Relaxed structures from a DFT study of the midpoint of the slip by 1/6[11-2] on (111) in a random fcc Cu0.667Zn0.333 alloy

They can include metastable forms and reference structures, such as a clean host or a free molecule. Learned potentials proposed many of the starting structures, and made any amorphous part.

The alloy (Cu48Zn24), relaxed in r2SCAN with the slip held at 50% of its length:
72
Lattice="7.7347 -4.4656 0 0 8.9312 0 0.6446 0.3721 12.675" pbc="T T T"
Cu 1.272 5.216 1.047
Cu 5.177 -1.457 1.078
Zn 7.712 -1.469 1.111
Zn 2.635 -1.447 1.087
Cu 6.413 0.745 1.099
Zn 1.301 0.776 1.059
Cu 3.886 0.775 1.076
Cu 2.578 2.975 1.069
Cu 5.138 2.972 1.051
Zn 7.679 2.955 1.076
Cu 3.875 5.223 1.071
Cu 6.439 5.207 1.059
Zn 3.852 3.67 3.107
Zn 2.513 5.969 3.149
Cu 7.739 -2.975 3.183
Cu 3.88 -0.718 3.195
Cu 6.446 -0.719 3.196
Cu 2.569 1.465 3.169
Cu 5.155 1.459 3.172
Cu 7.708 1.47 3.188
Cu 1.27 3.733 3.165
Zn 6.468 3.698 3.222
Zn 5.201 6.005 3.15
Cu 1.286 8.207 3.185
Zn 1.22 2.214 5.248
Cu 6.424 -2.235 5.291
Cu 2.562 -0.001 5.273
Cu 5.182 -0.004 5.292
Cu 7.704 -0.012 5.27
Zn 3.897 2.155 5.27
Cu 6.46 2.207 5.287
Zn 2.571 4.46 5.285
Cu 5.159 4.463 5.283
Cu 7.731 4.453 5.284
Cu 1.282 6.702 5.255
Zn 3.882 6.755 5.335
Cu 5.169 -1.476 7.397
Cu 7.69 -1.504 7.384
Cu 3.883 0.718 7.401
Cu 6.424 0.715 7.39
Zn 1.315 0.765 7.419
Cu 2.582 2.964 7.371
Zn 5.128 2.969 7.402
Zn 7.742 2.971 7.356
Zn 1.25 5.182 7.356
Cu 3.877 5.215 7.369
Cu 6.448 5.208 7.361
Cu 2.585 7.469 7.378
Zn 2.599 5.976 9.424
Zn 5.218 5.968 9.443
Cu 7.748 -2.992 9.498
Cu 3.884 -0.724 9.48
Cu 6.444 -0.72 9.507
Cu 2.61 1.478 9.493
Cu 5.15 1.478 9.496
Cu 7.722 1.485 9.478
Zn 1.27 3.643 9.469
Cu 3.861 3.708 9.486
Cu 1.309 8.203 9.483
Zn 6.472 3.702 9.564
Zn 4.61 -1.802 11.646
Cu 0.642 0.374 11.634
Cu 3.242 0.402 11.627
Zn 8.295 0.364 11.64
Cu 1.937 2.585 11.635
Cu 4.513 2.599 11.642
Zn 1.919 7.111 11.608
Cu 7.118 -1.878 11.654
Cu 5.785 0.417 11.653
Cu 7.067 2.595 11.672
Zn 3.261 4.788 11.676
Cu 5.822 4.848 11.676

The alloy (Cu48Zn24), relaxed in r2SCAN with the slip held at 50% of its length:
72
Lattice="7.7349 -4.4658 0 0 8.9315 0 -0.6446 0.3721 12.678" pbc="T T T"
Cu 1.972 -1.129 1.208
Cu 4.517 -1.115 1.17
Cu 7.09 -1.101 1.239
Zn 0.633 1.061 1.227
Cu 3.226 1.078 1.205
Zn 5.776 1.108 1.197
Zn 1.967 3.319 1.189
Cu 7.107 3.341 1.171
Cu 4.52 3.352 1.22
Cu 3.249 5.58 1.196
Cu 5.799 5.57 1.229
Zn 0.696 5.631 1.255
Zn 4.515 -2.53 3.236
Cu 7.101 -2.59 3.306
Cu 0.673 -0.387 3.323
Cu 3.204 -0.362 3.294
Cu 5.819 -0.365 3.312
Cu 1.932 1.837 3.303
Zn 4.496 1.813 3.347
Cu 7.113 1.846 3.317
Cu 0.64 4.101 3.307
Zn 3.176 4.107 3.328
Zn 5.897 4.077 3.281
Cu 1.928 6.353 3.334
Cu 7.11 -4.103 5.423
Zn 3.148 -1.779 5.418
Zn 5.821 -1.814 5.444
Cu 1.919 0.39 5.41
Cu 4.501 0.386 5.417
Cu 7.107 0.392 5.389
Zn 0.667 2.596 5.368
Cu 3.221 2.602 5.425
Cu 5.825 2.601 5.403
Zn 4.534 4.819 5.436
Cu 1.907 4.861 5.415
Cu 0.615 7.079 5.415
Cu 5.808 -3.348 7.521
Cu 4.493 -1.117 7.531
Cu 7.095 -1.128 7.522
Cu 0.624 1.098 7.517
Cu 3.204 1.093 7.491
Zn 5.827 1.095 7.469
Zn 1.884 3.321 7.526
Zn 4.547 3.313 7.535
Cu 7.102 3.368 7.519
Cu 0.624 5.607 7.511
Zn 3.158 5.629 7.536
Cu 1.881 7.843 7.524
Cu 7.094 -2.617 9.596
Zn 3.156 -0.355 9.625
Zn 5.833 -0.36 9.597
Cu 1.92 1.832 9.593
Cu 4.498 1.837 9.615
Cu 7.101 1.882 9.604
Cu 0.653 4.115 9.609
Cu 5.817 4.099 9.605
Cu 1.898 6.336 9.642
Zn 4.524 6.296 9.642
Cu 0.613 8.56 9.619
Zn 3.206 4.042 9.723
Zn 0.71 2.549 11.642
Cu 7.108 -4.096 11.699
Cu 1.947 0.337 11.731
Cu 4.509 0.367 11.712
Zn 7.127 0.395 11.72
Zn 5.777 2.668 11.664
Cu 1.943 4.854 11.739
Cu 0.649 7.088 11.724
Cu 3.193 7.068 11.734
Zn 5.777 -1.883 11.8
Cu 3.235 2.571 11.76
Cu 4.5 4.852 11.767

The alloy (Cu48Zn24), relaxed in r2SCAN with the slip held at 50% of its length:
72
Lattice="7.7349 -4.4658 0 0 8.9315 0 0 -0.7443 12.6782" pbc="T T T"
Cu 6.467 -3.748 1.127
Cu 2.606 -1.486 1.124
Cu 3.878 0.707 1.146
Cu 0.024 2.967 1.138
Zn 2.614 2.976 1.113
Cu 5.158 2.987 1.131
Cu 3.868 5.223 1.105
Cu 0.008 7.446 1.092
Cu 5.153 -1.522 1.156
Zn 1.29 0.683 1.164
Zn 6.427 0.717 1.163
Zn 1.325 5.278 1.183
Zn 5.157 5.299 3.208
Cu 3.836 -1.476 3.283
Cu 6.48 -1.475 3.289
Cu 2.576 0.718 3.305
Cu 0.004 0.766 3.294
Cu 1.295 2.996 3.284
Zn 3.836 2.961 3.316
Zn 6.527 2.974 3.253
Cu 0.024 5.192 3.317
Cu 2.58 5.23 3.319
Cu 1.305 7.447 3.286
Zn 5.139 0.666 3.351
Zn 6.464 -2.926 5.421
Cu 2.561 -0.73 5.402
Cu 5.145 -0.741 5.412
Zn 1.31 1.484 5.354
Cu 3.866 1.48 5.419
Cu 6.467 1.488 5.384
Cu 0.018 3.743 5.38
Cu 2.555 3.743 5.396
Zn 5.18 3.707 5.411
Cu 1.26 5.966 5.396
Zn 3.793 6.034 5.4
Cu 0.02 8.178 5.4
Cu 5.137 -2.236 7.518
Cu 1.27 -0.017 7.501
Cu 3.851 -0.023 7.487
Zn 6.471 -0.019 7.455
Cu 0.001 2.22 7.505
Zn 2.526 2.203 7.509
Zn 5.191 2.198 7.518
Cu 1.272 4.492 7.492
Zn 3.803 4.511 7.513
Cu 6.452 4.463 7.497
Cu 0.011 6.719 7.498
Cu 2.527 6.727 7.507
Zn 3.801 -1.466 9.614
Zn 6.473 -1.478 9.584
Cu 0 0.728 9.575
Cu 2.557 0.72 9.591
Cu 5.15 0.72 9.61
Cu 1.298 2.997 9.587
Cu 6.459 2.972 9.596
Cu 0.014 5.235 9.586
Cu 2.551 5.223 9.621
Zn 5.173 5.177 9.616
Cu 1.255 7.446 9.601
Zn 3.846 2.926 9.699
Zn 1.327 1.453 11.641
Cu 2.586 -0.767 11.719
Cu 5.15 -0.758 11.727
Cu 3.877 1.445 11.729
Zn 6.426 1.538 11.681
Cu 2.583 3.745 11.72
Cu 5.145 3.72 11.734
Zn 0.045 3.757 11.683
Cu 1.312 5.981 11.693
Cu 3.855 5.956 11.719
Cu 0.012 8.182 11.686
Zn 6.422 -3.015 11.78

The alloy (Cu48Zn24), relaxed in r2SCAN with the slip held at 50% of its length:
72
Lattice="7.7349 -4.4658 0 0 8.9315 0 0.6446 0.3721 12.6768" pbc="T T T"
Cu 5.151 -1.487 1.1
Cu 7.754 -1.492 1.128
Zn 1.277 0.681 1.142
Cu 3.867 0.71 1.104
Zn 6.419 0.726 1.143
Zn 2.623 2.963 1.114
Cu 5.167 2.976 1.134
Cu 7.748 2.969 1.095
Cu 3.886 5.215 1.117
Cu 6.456 5.196 1.123
Cu 2.604 7.436 1.116
Zn 1.338 5.267 1.167
Zn 5.173 6.021 3.15
Cu 7.754 -2.96 3.226
Cu 3.845 -0.741 3.186
Cu 6.464 -0.731 3.217
Cu 2.559 1.461 3.199
Cu 7.754 1.486 3.235
Cu 1.273 3.732 3.213
Zn 6.547 3.709 3.185
Cu 1.326 8.169 3.243
Zn 5.119 1.441 3.277
Zn 3.835 3.736 3.273
Cu 2.581 5.978 3.265
Zn 1.953 2.591 5.333
Zn 4.434 -1.785 5.369
Zn 7.109 -1.808 5.392
Cu 0.654 0.366 5.384
Cu 3.204 0.383 5.365
Cu 5.81 0.383 5.395
Cu 4.521 2.598 5.42
Cu 7.109 2.608 5.375
Zn 5.809 4.822 5.373
Cu 0.674 4.863 5.36
Cu 3.202 4.859 5.411
Cu 1.895 7.081 5.405
Zn 7.123 1.101 7.437
Cu 7.093 -3.35 7.473
Cu 3.173 -1.09 7.488
Cu 5.782 -1.117 7.49
Cu 1.915 1.096 7.48
Cu 4.495 1.088 7.465
Cu 0.646 3.335 7.481
Zn 3.168 3.314 7.499
Zn 5.836 3.318 7.502
Cu 1.915 5.609 7.49
Zn 4.448 5.63 7.496
Cu 0.654 7.839 7.493
Zn 5.813 -2.639 9.598
Cu 1.899 -0.368 9.586
Zn 4.446 -0.353 9.591
Zn 7.122 -0.364 9.557
Cu 0.645 1.844 9.556
Cu 3.205 1.835 9.572
Cu 5.796 1.837 9.586
Cu 1.942 4.113 9.573
Cu 7.102 4.093 9.581
Cu 3.195 6.339 9.61
Cu 0.658 6.352 9.574
Zn 4.49 4.045 9.685
Zn 1.974 2.57 11.623
Cu 4.498 -1.864 11.709
Cu 3.229 0.344 11.696
Cu 0.655 0.365 11.677
Cu 5.794 0.366 11.692
Cu 4.522 2.568 11.709
Zn 7.07 2.659 11.664
Cu 5.789 4.838 11.733
Zn 0.688 4.872 11.667
Cu 3.228 4.858 11.715
Cu 1.956 7.094 11.682
Zn 7.071 -1.9 11.753

The alloy (Cu48Zn24), relaxed in r2SCAN with the slip held at 50% of its length:
72
Lattice="7.7349 -4.4658 0 0 8.9315 0 -0.6446 0.3721 12.6775" pbc="T T T"
Cu 2.605 -1.488 1.098
Cu 5.147 -1.486 1.089
Zn 1.282 0.689 1.128
Cu 3.871 0.712 1.093
Zn 6.422 0.72 1.126
Cu 0.018 2.974 1.114
Zn 2.618 2.964 1.094
Cu 5.167 2.973 1.119
Cu 3.887 5.215 1.094
Cu 6.454 5.19 1.105
Zn 1.334 5.265 1.144
Cu 0.013 7.435 1.08
Zn 5.166 -2.913 3.135
Cu 1.323 -0.757 3.22
Cu 3.85 -0.733 3.188
Cu 6.467 -0.748 3.215
Cu 0.013 1.502 3.2
Cu 2.581 1.473 3.192
Cu 1.273 3.734 3.207
Zn 3.817 3.74 3.239
Zn 6.541 3.705 3.186
Cu 0.02 5.939 3.22
Cu 2.57 5.982 3.222
Zn 5.139 1.442 3.257
Zn 3.79 -2.155 5.3
Cu 0.031 -0.008 5.318
Cu 2.57 0.023 5.299
Cu 5.137 0.006 5.314
Zn 1.326 2.214 5.258
Cu 3.874 2.241 5.325
Cu 6.478 2.231 5.302
Cu -0.013 4.485 5.311
Cu 2.539 4.493 5.312
Cu 1.256 6.709 5.304
Zn 6.461 -2.194 5.352
Zn 5.19 4.449 5.351
Cu 1.89 -1.09 7.449
Cu 3.214 1.094 7.449
Zn 5.825 1.096 7.421
Cu 5.813 -3.354 7.491
Cu 4.5 -1.123 7.476
Cu 7.081 -1.123 7.496
Cu 0.634 1.104 7.465
Zn 1.871 3.331 7.467
Zn 4.533 3.317 7.509
Cu 7.103 3.362 7.467
Cu 0.627 5.605 7.457
Zn 3.157 5.624 7.47
Cu 7.103 1.882 9.549
Cu 7.099 -2.623 9.556
Zn 3.153 -0.355 9.565
Zn 5.824 -0.365 9.552
Cu 1.919 1.84 9.553
Cu 4.505 1.835 9.574
Cu 0.653 4.118 9.556
Cu 5.817 4.089 9.571
Cu 1.904 6.342 9.585
Zn 4.526 6.292 9.584
Cu 0.612 8.564 9.563
Zn 3.198 4.047 9.672
Zn 7.133 0.404 11.647
Zn 0.685 2.572 11.608
Zn 5.781 2.657 11.646
Cu 7.106 -4.103 11.663
Zn 5.781 -1.9 11.741
Cu 1.94 0.345 11.675
Cu 4.501 0.368 11.675
Cu 3.232 2.569 11.696
Cu 4.501 4.837 11.714
Cu 1.939 4.859 11.698
Cu 0.666 7.093 11.659
Cu 3.209 7.07 11.688

The alloy (Cu48Zn24), relaxed in r2SCAN with the slip held at 50% of its length:
72
Lattice="7.7349 -4.4658 0 0 8.9315 0 0 -0.7443 12.676" pbc="T T T"
Cu 6.452 -3.739 1.086
Cu 2.605 -1.489 1.089
Cu 5.151 -1.485 1.067
Zn 1.284 0.685 1.113
Cu 3.874 0.711 1.075
Zn 6.424 0.722 1.103
Cu 0.016 2.971 1.092
Zn 2.619 2.96 1.073
Cu 5.167 2.976 1.104
Cu 3.882 5.219 1.08
Zn 1.333 5.264 1.126
Cu 0.012 7.434 1.074
Zn 5.164 -2.912 3.118
Cu 1.318 -0.755 3.219
Cu 3.85 -0.732 3.173
Cu 6.469 -0.746 3.192
Zn 5.14 1.44 3.235
Cu 0.011 1.502 3.181
Cu 2.578 1.47 3.181
Cu 1.282 3.732 3.184
Zn 3.819 3.736 3.218
Zn 6.538 3.707 3.172
Cu 0.022 5.942 3.208
Cu 2.568 5.984 3.211
Zn 1.313 2.225 5.247
Zn 6.463 -2.192 5.326
Zn 3.789 -2.149 5.291
Cu 0.016 -0.007 5.311
Cu 2.566 0.024 5.29
Cu 5.153 0.015 5.299
Cu 3.867 2.225 5.31
Cu 6.471 2.221 5.299
Zn 5.176 4.442 5.326
Cu 0.015 4.49 5.273
Cu 2.55 4.492 5.295
Cu 1.259 6.709 5.307
Cu 6.436 -3.719 7.41
Cu 5.13 -1.471 7.389
Cu 2.518 -1.44 7.395
Cu 1.263 0.728 7.392
Cu 3.848 0.719 7.381
Zn 6.484 0.691 7.389
Zn 5.188 2.924 7.418
Cu 0.021 2.956 7.374
Zn 2.539 2.956 7.405
Cu 1.279 5.227 7.405
Zn 3.804 5.284 7.412
Cu 0.001 7.454 7.407
Cu 7.733 -3.742 9.535
Zn 6.477 -1.469 9.489
Cu 2.554 0.723 9.529
Cu 5.153 0.731 9.544
Cu 1.288 2.991 9.543
Zn 3.806 -1.457 9.553
Zn 3.84 2.911 9.646
Cu 6.459 2.979 9.562
Cu 0.021 5.245 9.559
Cu 2.555 5.21 9.589
Zn 5.162 5.166 9.575
Cu 1.265 7.447 9.56
Cu 5.154 -0.747 11.646
Zn 1.329 1.449 11.585
Zn 6.425 1.545 11.632
Zn 0.041 3.751 11.624
Zn 6.426 -3.011 11.709
Cu 2.586 -0.77 11.666
Cu 3.877 1.448 11.676
Cu 2.585 3.737 11.682
Cu 5.139 3.72 11.701
Cu 1.311 5.979 11.655
Cu 3.854 5.958 11.674
Cu 0.012 8.177 11.657

The alloy (Cu48Zn24), relaxed in r2SCAN with the slip held at 50% of its length:
72
Lattice="7.7349 -4.4658 0 0 8.9315 0 0.6446 0.3721 12.6748" pbc="T T T"
Cu 5.147 -1.489 1.067
Cu 7.743 -1.492 1.058
Zn 1.28 0.69 1.088
Cu 3.878 0.713 1.077
Zn 6.431 0.718 1.08
Zn 2.613 2.96 1.05
Cu 5.173 2.97 1.096
Cu 7.748 2.974 1.051
Cu 3.888 5.212 1.073
Cu 6.45 5.189 1.07
Zn 1.334 5.268 1.09
Cu 2.603 7.449 1.085
Zn 5.165 6.016 3.11
Cu 7.747 -2.959 3.155
Cu 3.846 -0.736 3.172
Cu 6.468 -0.746 3.172
Zn 5.145 1.435 3.223
Cu 2.577 1.469 3.166
Cu 7.759 1.479 3.178
Cu 1.282 3.735 3.156
Zn 3.818 3.729 3.201
Zn 6.539 3.714 3.153
Cu 2.569 5.981 3.195
Cu 1.315 8.18 3.196
Cu 7.752 0.024 5.245
Zn 1.311 2.228 5.223
Zn 6.466 -2.188 5.309
Cu 2.563 0.018 5.283
Cu 5.148 0.008 5.289
Cu 3.867 2.222 5.298
Cu 6.47 2.232 5.269
Zn 5.175 4.444 5.315
Cu 2.554 4.487 5.282
Cu 7.751 4.466 5.288
Cu 1.26 6.71 5.278
Zn 3.793 6.775 5.295
Zn 6.47 0.722 7.333
Cu 5.142 -1.486 7.411
Cu 7.736 -1.499 7.376
Cu 1.264 0.728 7.376
Cu 3.85 0.712 7.37
Zn 2.536 2.941 7.381
Zn 5.191 2.938 7.411
Cu 7.74 3.001 7.371
Cu 1.269 5.237 7.363
Cu 6.453 5.219 7.4
Zn 3.808 5.259 7.418
Cu 2.522 7.468 7.394
Cu 7.734 1.522 9.438
Cu 1.299 3.726 9.425
Cu 7.754 -2.977 9.475
Zn 3.796 -0.743 9.507
Zn 6.497 -0.707 9.484
Cu 2.552 1.437 9.455
Cu 5.151 1.468 9.504
Cu 6.451 3.734 9.478
Cu 2.539 5.947 9.508
Zn 5.183 5.942 9.539
Cu 1.243 8.183 9.473
Zn 3.85 3.665 9.582
Cu 0.651 0.364 11.63
Zn 1.958 2.575 11.56
Zn 7.087 2.643 11.607
Zn 0.687 4.864 11.56
Cu 1.962 7.113 11.634
Cu 4.484 -1.853 11.681
Zn 7.036 -1.924 11.688
Cu 3.24 0.378 11.659
Cu 5.792 0.36 11.66
Cu 4.546 2.575 11.684
Cu 5.784 4.807 11.682
Cu 3.247 4.868 11.667
